Relaxed structures from a DFT study of Re on Ru's site at the prismatic ⟨a⟩ edge dislocation in Ru (P63/mmc)

They can include metastable forms and reference structures, such as a clean host or a free molecule. Learned potentials proposed many of the starting structures, and made any amorphous part.

The defect in the dipole's cell (ReRu647), relaxed in PBEsol with the first 418 atoms held:
648
Lattice="36.5623 0 0 1.2785 27.9945 0 0 0 8.4954" pbc="T T T"
Ru 16.396 1.511 0.001
Ru 13.59 1.647 0.001
Ru 35.95 1.571 0.001
Ru 2.203 1.706 0.001
Ru 5.069 1.844 0.001
Ru 10.767 1.772 0.001
Ru 7.897 1.909 0.001
Ru 20.654 3.629 0.001
Ru 17.89 3.741 0.001
Ru 31.65 3.666 0.001
Ru 34.426 3.784 0.001
Ru 0.657 3.914 0.001
Ru 15.121 3.865 0.001
Ru 12.313 3.998 0.001
Ru 3.474 4.056 0.001
Ru 9.509 4.143 0.001
Ru 6.395 4.243 0.001
Ru 22.066 5.915 0.001
Ru 24.777 5.869 0.001
Ru 27.488 5.876 0.001
Ru 30.207 5.932 0.001
Ru 19.352 6 0.001
Ru 32.933 6.026 0.001
Ru 16.627 6.112 0.001
Ru 35.669 6.143 0.001
Ru 13.882 6.231 0.001
Ru 1.887 6.271 0.001
Ru 4.671 6.44 0
Ru 8.126 6.424 0.002
Ru 11.076 6.373 0.001
Ru 23.445 8.224 0.001
Ru 26.122 8.202 0.002
Ru 28.802 8.229 0.001
Ru 20.774 8.295 0.001
Ru 31.477 8.304 0.001
Ru 18.115 8.397 0.001
Ru 34.137 8.417 0.001
Ru 15.479 8.521 0.001
Ru 36.764 8.554 0.001
Ru 2.775 8.739 0.001
Ru 12.884 8.674 0.001
Ru 5.314 8.927 0
Ru 10.343 8.872 0.001
Ru 7.816 8.973 0
Ru 24.787 10.545 0.002
Ru 27.44 10.544 0.001
Ru 22.142 10.601 0.001
Ru 30.089 10.6 0.002
Ru 19.509 10.702 0.001
Ru 32.725 10.705 0.001
Ru 16.89 10.828 0.001
Ru 35.343 10.842 0.001
Ru 1.378 11.002 0.001
Ru 14.286 10.968 0.001
Ru 11.699 11.111 0
Ru 3.963 11.15 0
Ru 9.12 11.232 0
Ru 6.54 11.268 0
Ru 20.863 13.015 0.002
Ru 18.256 13.143 0.001
Ru 33.964 13.14 0.001
Ru 15.657 13.281 0.001
Ru 36.562 13.297 0.001
Ru 2.6 13.446 0.001
Ru 13.059 13.422 0.001
Ru 10.453 13.534 0
Ru 5.211 13.555 0
Ru 7.834 13.588 0
Ru 17.01 15.596 0.001
Ru 1.245 15.732 0.001
Ru 14.404 15.726 0.001
Ru 3.868 15.844 0.001
Ru 11.784 15.834 0.001
Ru 6.508 15.903 0
Ru 9.151 15.898 0
Ru 15.769 18.034 0.001
Ru 2.503 18.141 0.001
Ru 13.133 18.141 0.001
Ru 5.159 18.216 0.001
Ru 7.822 18.243 0
Ru 10.483 18.217 0.001
Ru 14.523 20.439 0.001
Ru 3.776 20.514 0.001
Ru 11.845 20.524 0.001
Ru 6.469 20.566 0.001
Ru 9.158 20.57 0.001
Ru 15.982 22.708 0.001
Ru 2.343 22.786 0.001
Ru 13.249 22.813 0.001
Ru 5.077 22.868 0.001
Ru 7.804 22.904 0.001
Ru 10.526 22.884 0.001
Ru 3.651 25.136 0.001
Ru 14.694 25.067 0.001
Ru 6.417 25.216 0.001
Ru 9.171 25.229 0.001
Ru 11.925 25.176 0.001
Ru 16.175 27.292 0.001
Ru 2.173 27.36 0.001
Ru 13.38 27.418 0.001
Ru 4.981 27.483 0.001
Ru 10.567 27.534 0.001
Ru 7.786 27.562 0.001
Ru 14.957 0.839 2.125
Ru 0.827 0.902 2.125
Ru 3.659 1.037 2.125
Ru 12.157 0.965 2.125
Ru 6.496 1.134 2.125
Ru 9.307 1.102 2.125
Ru 19.245 2.928 2.125
Ru 16.472 3.05 2.125
Ru 33.07 2.978 2.125
Ru 35.86 3.106 2.125
Ru 2.108 3.243 2.125
Ru 13.678 3.187 2.125
Ru 10.872 3.315 2.124
Ru 4.968 3.399 2.125
Ru 7.934 3.515 2.124
Ru 23.413 5.112 2.125
Ru 26.134 5.093 2.125
Ru 28.861 5.13 2.125
Ru 20.689 5.183 2.125
Ru 31.595 5.213 2.125
Ru 17.957 5.288 2.125
Ru 34.339 5.323 2.125
Ru 0.541 5.446 2.125
Ru 15.217 5.404 2.125
Ru 12.43 5.527 2.125
Ru 3.346 5.568 2.125
Ru 6.318 5.638 2.125
Ru 9.603 5.611 2.124
Ru 24.779 7.427 2.125
Ru 27.469 7.432 2.125
Ru 22.092 7.472 2.125
Ru 30.161 7.484 2.125
Ru 19.414 7.556 2.125
Ru 32.845 7.577 2.125
Ru 16.748 7.666 2.125
Ru 35.508 7.695 2.125
Ru 1.57 7.84 2.125
Ru 14.112 7.795 2.125
Ru 4.108 8.04 2.125
Ru 6.596 8.019 2.122
Ru 11.534 7.96 2.124
Ru 9.025 8.075 2.125
Ru 23.453 9.779 2.125
Ru 26.115 9.755 2.125
Ru 28.778 9.782 2.125
Ru 20.803 9.855 2.125
Ru 31.433 9.858 2.125
Ru 18.169 9.961 2.125
Ru 34.069 9.974 2.125
Ru 15.552 10.085 2.125
Ru 36.681 10.11 2.125
Ru 12.957 10.219 2.124
Ru 2.706 10.267 2.124
Ru 5.28 10.43 2.124
Ru 10.38 10.374 2.124
Ru 7.823 10.495 2.124
Ru 24.786 12.099 2.125
Ru 22.152 12.162 2.125
Ru 19.533 12.269 2.125
Ru 32.691 12.267 2.125
Ru 16.926 12.399 2.125
Ru 35.298 12.409 2.125
Ru 14.328 12.541 2.125
Ru 1.331 12.571 2.125
Ru 3.927 12.704 2.124
Ru 11.735 12.678 2.124
Ru 6.529 12.803 2.124
Ru 9.135 12.777 2.124
Ru 18.28 14.714 2.125
Ru 15.679 14.852 2.125
Ru 36.534 14.86 2.125
Ru 2.579 14.997 2.124
Ru 13.073 14.981 2.124
Ru 5.198 15.096 2.124
Ru 7.83 15.126 2.124
Ru 10.457 15.081 2.124
Ru 17.046 17.167 2.125
Ru 1.212 17.295 2.125
Ru 14.427 17.294 2.125
Ru 3.847 17.399 2.124
Ru 11.796 17.395 2.124
Ru 6.497 17.454 2.124
Ru 9.149 17.451 2.124
Ru 15.822 19.598 2.125
Ru 2.46 19.695 2.125
Ru 13.163 19.7 2.124
Ru 5.136 19.769 2.124
Ru 7.815 19.795 2.124
Ru 10.493 19.772 2.124
Ru 14.585 21.995 2.125
Ru 3.73 22.066 2.125
Ru 6.45 22.121 2.124
Ru 9.16 22.127 2.124
Ru 11.872 22.081 2.124
Ru 2.289 24.333 2.125
Ru 16.049 24.255 2.125
Ru 5.052 24.422 2.124
Ru 10.537 24.442 2.125
Ru 13.284 24.367 2.125
Ru 7.796 24.463 2.124
Ru 17.544 26.485 2.125
Ru 14.748 26.611 2.125
Ru 3.606 26.682 2.125
Ru 11.949 26.733 2.125
Ru 6.4 26.777 2.125
Ru 9.174 26.795 2.124
Ru 16.396 1.511 4.249
Ru 13.59 1.647 4.249
Ru 35.95 1.571 4.249
Ru 2.203 1.706 4.249
Ru 5.069 1.844 4.248
Ru 10.767 1.772 4.249
Ru 7.897 1.909 4.248
Ru 20.654 3.629 4.249
Ru 17.89 3.741 4.249
Ru 31.65 3.666 4.249
Ru 34.426 3.784 4.249
Ru 0.657 3.914 4.249
Ru 15.121 3.864 4.249
Ru 12.313 3.998 4.249
Ru 3.474 4.056 4.248
Ru 9.509 4.143 4.249
Ru 6.395 4.243 4.249
Ru 22.066 5.915 4.249
Ru 24.777 5.869 4.249
Ru 27.488 5.876 4.249
Ru 30.207 5.932 4.249
Ru 19.352 6 4.249
Ru 32.933 6.026 4.249
Ru 16.627 6.112 4.249
Ru 35.669 6.143 4.249
Ru 13.882 6.231 4.248
Ru 1.887 6.271 4.248
Ru 4.671 6.439 4.248
Ru 8.126 6.424 4.25
Ru 11.076 6.373 4.249
Ru 23.445 8.224 4.249
Ru 26.122 8.202 4.249
Ru 28.802 8.229 4.249
Ru 20.774 8.295 4.249
Ru 31.477 8.304 4.249
Ru 18.115 8.397 4.249
Ru 34.137 8.417 4.249
Ru 15.479 8.521 4.249
Ru 36.764 8.554 4.249
Ru 2.775 8.739 4.248
Ru 12.884 8.674 4.248
Ru 5.314 8.927 4.248
Ru 10.343 8.872 4.249
Ru 7.816 8.973 4.247
Ru 24.787 10.545 4.249
Ru 27.44 10.544 4.249
Ru 22.142 10.601 4.249
Ru 30.089 10.6 4.249
Ru 19.509 10.702 4.249
Ru 32.725 10.705 4.249
Ru 16.89 10.828 4.249
Ru 35.343 10.842 4.249
Ru 1.378 11.002 4.248
Ru 14.286 10.968 4.249
Ru 11.699 11.111 4.248
Ru 3.963 11.15 4.248
Ru 9.12 11.232 4.248
Ru 6.54 11.268 4.248
Ru 20.863 13.015 4.249
Ru 18.256 13.143 4.249
Ru 33.964 13.14 4.249
Ru 15.657 13.281 4.249
Ru 36.562 13.297 4.249
Ru 2.6 13.446 4.248
Ru 13.059 13.422 4.248
Ru 10.453 13.534 4.248
Ru 5.211 13.555 4.248
Ru 7.834 13.588 4.248
Ru 17.01 15.596 4.249
Ru 1.245 15.732 4.248
Ru 14.404 15.726 4.248
Ru 3.868 15.844 4.248
Ru 11.784 15.834 4.248
Ru 6.508 15.903 4.248
Ru 9.151 15.898 4.248
Ru 15.769 18.034 4.249
Ru 2.503 18.141 4.248
Ru 13.133 18.141 4.248
Ru 5.159 18.216 4.248
Ru 7.822 18.243 4.248
Ru 10.483 18.217 4.248
Ru 14.523 20.439 4.248
Ru 3.776 20.514 4.248
Ru 11.845 20.524 4.248
Ru 6.469 20.566 4.248
Ru 9.158 20.57 4.248
Ru 15.982 22.708 4.249
Ru 2.343 22.786 4.249
Ru 13.249 22.813 4.248
Ru 5.077 22.868 4.248
Ru 7.804 22.904 4.248
Ru 10.526 22.884 4.248
Ru 3.651 25.136 4.249
Ru 14.694 25.067 4.249
Ru 6.417 25.216 4.248
Ru 9.171 25.229 4.248
Ru 11.925 25.176 4.248
Ru 16.175 27.292 4.249
Ru 2.173 27.36 4.249
Ru 13.38 27.418 4.249
Ru 4.981 27.483 4.249
Ru 10.567 27.534 4.248
Ru 7.786 27.562 4.248
Ru 14.957 0.839 6.372
Ru 0.827 0.902 6.372
Ru 3.659 1.037 6.372
Ru 12.157 0.965 6.373
Ru 6.496 1.134 6.372
Ru 9.307 1.102 6.372
Ru 19.245 2.928 6.373
Ru 16.472 3.05 6.373
Ru 33.07 2.978 6.373
Ru 35.86 3.106 6.372
Ru 2.108 3.243 6.372
Ru 13.678 3.187 6.373
Ru 10.872 3.315 6.372
Ru 4.968 3.399 6.372
Ru 7.934 3.515 6.372
Ru 23.413 5.112 6.373
Ru 26.134 5.093 6.373
Ru 28.861 5.13 6.373
Ru 20.689 5.183 6.373
Ru 31.595 5.213 6.373
Ru 17.957 5.288 6.373
Ru 34.339 5.323 6.372
Ru 0.541 5.446 6.372
Ru 15.217 5.404 6.373
Ru 12.43 5.527 6.373
Ru 3.346 5.568 6.373
Ru 6.318 5.638 6.373
Ru 9.602 5.611 6.372
Ru 24.779 7.427 6.373
Ru 27.469 7.432 6.373
Ru 22.092 7.472 6.373
Ru 30.161 7.484 6.373
Ru 19.414 7.556 6.373
Ru 32.845 7.577 6.372
Ru 16.748 7.666 6.373
Ru 35.508 7.695 6.373
Ru 1.57 7.84 6.373
Ru 14.112 7.795 6.372
Ru 4.108 8.04 6.372
Ru 6.596 8.019 6.37
Ru 11.534 7.96 6.372
Ru 9.025 8.075 6.372
Ru 23.453 9.779 6.373
Ru 26.115 9.755 6.373
Ru 28.778 9.782 6.373
Ru 20.803 9.855 6.373
Ru 31.433 9.858 6.373
Ru 18.169 9.961 6.373
Ru 34.069 9.974 6.373
Ru 15.552 10.085 6.372
Ru 36.681 10.11 6.372
Ru 12.957 10.219 6.372
Ru 2.706 10.267 6.372
Ru 5.28 10.43 6.371
Ru 10.38 10.374 6.372
Ru 7.823 10.495 6.371
Ru 24.786 12.099 6.373
Ru 22.152 12.162 6.373
Ru 19.533 12.269 6.373
Ru 32.691 12.267 6.373
Ru 16.926 12.399 6.372
Ru 35.298 12.409 6.372
Ru 14.328 12.541 6.372
Ru 1.331 12.571 6.372
Ru 3.927 12.704 6.372
Ru 11.735 12.678 6.372
Ru 6.529 12.803 6.371
Ru 9.135 12.777 6.371
Ru 18.28 14.714 6.372
Ru 15.679 14.852 6.372
Ru 36.534 14.86 6.372
Ru 2.579 14.997 6.372
Ru 13.073 14.981 6.372
Ru 5.198 15.096 6.371
Ru 7.83 15.126 6.372
Ru 10.457 15.081 6.371
Ru 17.046 17.167 6.372
Ru 1.212 17.295 6.372
Ru 14.427 17.294 6.372
Ru 3.847 17.399 6.372
Ru 11.796 17.395 6.372
Ru 6.497 17.454 6.372
Ru 9.149 17.451 6.372
Ru 15.822 19.598 6.372
Ru 2.46 19.695 6.372
Ru 13.163 19.7 6.372
Ru 5.136 19.769 6.372
Ru 7.815 19.795 6.372
Ru 10.493 19.772 6.372
Ru 14.585 21.995 6.372
Ru 3.73 22.066 6.372
Ru 6.45 22.121 6.372
Ru 9.16 22.127 6.372
Ru 11.872 22.081 6.372
Ru 2.289 24.333 6.372
Ru 16.049 24.255 6.372
Ru 5.052 24.422 6.372
Ru 10.537 24.442 6.372
Ru 13.284 24.367 6.372
Ru 7.796 24.463 6.372
Ru 17.544 26.485 6.372
Ru 14.748 26.611 6.372
Ru 3.606 26.682 6.372
Ru 11.949 26.733 6.372
Ru 6.4 26.777 6.372
Ru 9.174 26.795 6.372
Ru 24.767 1.211 0.001
Ru 27.54 1.229 0.001
Ru 21.982 1.269 0.001
Ru 30.339 1.321 0.001
Ru 19.193 1.381 0.001
Ru 33.138 1.438 0.001
Ru 26.142 3.539 0.001
Ru 23.4 3.556 0.001
Ru 28.889 3.579 0.001
Ru 23.479 12.913 0.002
Ru 26.106 12.871 0.001
Ru 28.738 12.902 0.002
Ru 31.357 13 0.001
Ru 24.803 15.219 0.002
Ru 27.407 15.195 0.002
Ru 22.202 15.317 0.001
Ru 30.009 15.29 0.002
Ru 32.605 15.428 0.001
Ru 19.609 15.451 0.001
Ru 35.2 15.588 0.001
Ru 26.111 17.504 0.002
Ru 23.558 17.617 0.001
Ru 28.657 17.565 0.002
Ru 31.229 17.728 0.002
Ru 20.979 17.772 0.001
Ru 18.385 17.909 0.001
Ru 33.816 17.888 0.001
Ru 36.429 18.025 0.001
Ru 24.91 19.925 0.001
Ru 22.403 20.026 0.002
Ru 27.343 19.992 0.002
Ru 29.825 19.966 0.001
Ru 19.827 20.198 0.001
Ru 32.366 20.151 0.001
Ru 17.189 20.329 0.001
Ru 34.988 20.302 0.001
Ru 1.091 20.422 0.001
Ru 24.383 22.378 0.002
Ru 30.533 22.428 0.001
Ru 21.517 22.469 0.001
Re 27.598 22.461 0.002
Ru 18.73 22.589 0.001
Ru 33.389 22.552 0.001
Ru 36.15 22.674 0.001
Ru 25.955 24.535 0.002
Ru 29.017 24.628 0.001
Ru 23.104 24.667 0.002
Ru 31.805 24.744 0.002
Ru 20.26 24.807 0.001
Ru 17.471 24.943 0.001
Ru 34.642 24.891 0.001
Ru 37.427 25.018 0.001
Ru 24.617 26.923 0.001
Ru 27.444 26.876 0.001
Ru 21.791 27.021 0.001
Ru 30.293 26.988 0.001
Ru 33.106 27.089 0.001
Ru 18.982 27.156 0.001
Ru 35.922 27.227 0.001
Ru 26.024 21.585 2.041
Ru 26.155 0.445 2.125
Ru 23.363 0.479 2.126
Ru 28.963 0.529 2.127
Ru 20.561 0.573 2.126
Ru 31.767 0.636 2.125
Ru 17.765 0.702 2.125
Ru 34.578 0.769 2.125
Ru 22.011 2.825 2.125
Ru 24.769 2.773 2.125
Ru 27.522 2.788 2.125
Ru 30.292 2.866 2.125
Ru 27.429 12.095 2.125
Ru 30.068 12.155 2.125
Ru 26.102 14.408 2.126
Ru 28.726 14.443 2.126
Ru 23.484 14.461 2.125
Ru 31.337 14.55 2.125
Ru 20.877 14.572 2.125
Ru 33.937 14.7 2.125
Ru 27.396 16.735 2.124
Ru 24.817 16.76 2.126
Ru 29.975 16.839 2.124
Ru 22.238 16.883 2.125
Ru 19.649 17.024 2.125
Ru 32.558 16.998 2.125
Ru 35.156 17.155 2.125
Ru 26.119 19.026 2.133
Ru 23.594 19.117 2.13
Ru 28.632 19.056 2.132
Ru 31.166 19.249 2.124
Ru 21.05 19.315 2.124
Ru 33.735 19.441 2.125
Ru 18.457 19.473 2.125
Ru 36.362 19.583 2.125
Ru 22.859 21.608 2.127
Ru 29.086 21.59 2.128
Ru 32.036 21.714 2.121
Ru 20.071 21.764 2.125
Ru 17.313 21.883 2.125
Ru 34.815 21.855 2.126
Ru 1.001 21.973 2.125
Ru 24.468 23.821 2.123
Ru 27.526 23.85 2.127
Ru 30.454 23.92 2.128
Ru 21.635 23.995 2.126
Ru 18.825 24.128 2.125
Ru 33.271 24.083 2.124
Ru 36.07 24.212 2.126
Ru 26.007 26.123 2.125
Ru 23.192 26.216 2.126
Ru 28.9 26.178 2.129
Ru 20.349 26.344 2.125
Ru 31.719 26.289 2.125
Ru 34.552 26.424 2.125
Ru 37.36 26.557 2.125
Ru 24.768 1.209 4.249
Ru 27.539 1.228 4.249
Ru 21.981 1.271 4.249
Ru 30.341 1.321 4.249
Ru 19.193 1.381 4.249
Ru 33.138 1.438 4.249
Ru 26.142 3.538 4.249
Ru 23.4 3.556 4.249
Ru 28.889 3.578 4.249
Ru 23.479 12.914 4.249
Ru 26.106 12.87 4.249
Ru 28.738 12.902 4.249
Ru 31.357 13 4.249
Ru 24.803 15.218 4.249
Ru 27.407 15.199 4.249
Ru 22.202 15.318 4.249
Ru 30.011 15.288 4.249
Ru 32.606 15.427 4.249
Ru 19.609 15.451 4.249
Ru 35.2 15.589 4.249
Ru 26.114 17.512 4.249
Ru 23.557 17.613 4.249
Ru 28.66 17.559 4.25
Ru 31.23 17.727 4.249
Ru 20.979 17.773 4.249
Ru 18.385 17.91 4.249
Ru 33.817 17.888 4.249
Ru 36.43 18.025 4.249
Ru 24.907 19.946 4.248
Ru 22.396 20.024 4.249
Ru 27.36 19.98 4.25
Ru 29.832 19.962 4.249
Ru 19.826 20.197 4.249
Ru 32.367 20.151 4.249
Ru 17.189 20.329 4.249
Ru 34.988 20.303 4.249
Ru 1.091 20.423 4.249
Ru 24.417 22.368 4.25
Ru 27.52 22.44 4.249
Ru 30.557 22.421 4.249
Ru 21.516 22.468 4.249
Ru 18.732 22.589 4.249
Ru 33.379 22.551 4.249
Ru 36.153 22.674 4.249
Ru 25.953 24.534 4.25
Ru 28.999 24.6 4.249
Ru 23.108 24.66 4.25
Ru 31.808 24.747 4.249
Ru 20.261 24.807 4.249
Ru 17.472 24.942 4.248
Ru 34.639 24.89 4.249
Ru 37.428 25.019 4.249
Ru 24.617 26.92 4.249
Ru 27.443 26.876 4.249
Ru 21.793 27.017 4.249
Ru 30.288 26.978 4.249
Ru 33.105 27.088 4.249
Ru 18.982 27.156 4.249
Ru 35.921 27.227 4.249
Ru 26.155 0.445 6.373
Ru 23.363 0.479 6.372
Ru 28.963 0.529 6.371
Ru 20.561 0.573 6.372
Ru 31.767 0.636 6.372
Ru 17.765 0.702 6.372
Ru 34.578 0.769 6.373
Ru 22.011 2.825 6.373
Ru 24.769 2.773 6.373
Ru 27.522 2.788 6.373
Ru 30.292 2.866 6.373
Ru 27.429 12.095 6.373
Ru 30.068 12.154 6.373
Ru 26.102 14.408 6.372
Ru 28.726 14.443 6.373
Ru 23.484 14.461 6.373
Ru 31.337 14.55 6.373
Ru 20.878 14.572 6.373
Ru 33.937 14.7 6.373
Ru 27.396 16.736 6.375
Ru 24.817 16.76 6.372
Ru 29.975 16.839 6.374
Ru 22.238 16.883 6.373
Ru 19.65 17.024 6.373
Ru 32.558 16.998 6.373
Ru 35.156 17.155 6.373
Ru 26.119 19.026 6.365
Ru 23.594 19.117 6.368
Ru 28.632 19.056 6.367
Ru 31.166 19.248 6.374
Ru 21.05 19.315 6.374
Ru 33.735 19.441 6.373
Ru 18.457 19.473 6.373
Ru 36.362 19.583 6.373
Ru 22.859 21.607 6.371
Ru 29.086 21.591 6.371
Ru 32.035 21.713 6.377
Ru 20.072 21.764 6.373
Ru 17.313 21.883 6.372
Ru 34.815 21.855 6.372
Ru 1.001 21.973 6.373
Ru 24.469 23.821 6.374
Ru 27.527 23.85 6.371
Ru 30.454 23.92 6.37
Ru 21.635 23.995 6.372
Ru 18.824 24.128 6.372
Ru 33.271 24.083 6.374
Ru 36.07 24.212 6.372
Ru 26.007 26.123 6.373
Ru 23.192 26.216 6.372
Ru 28.901 26.178 6.37
Ru 20.349 26.344 6.373
Ru 31.719 26.289 6.372
Ru 34.552 26.424 6.373
Ru 37.36 26.557 6.373
Ru 26.026 21.585 6.46
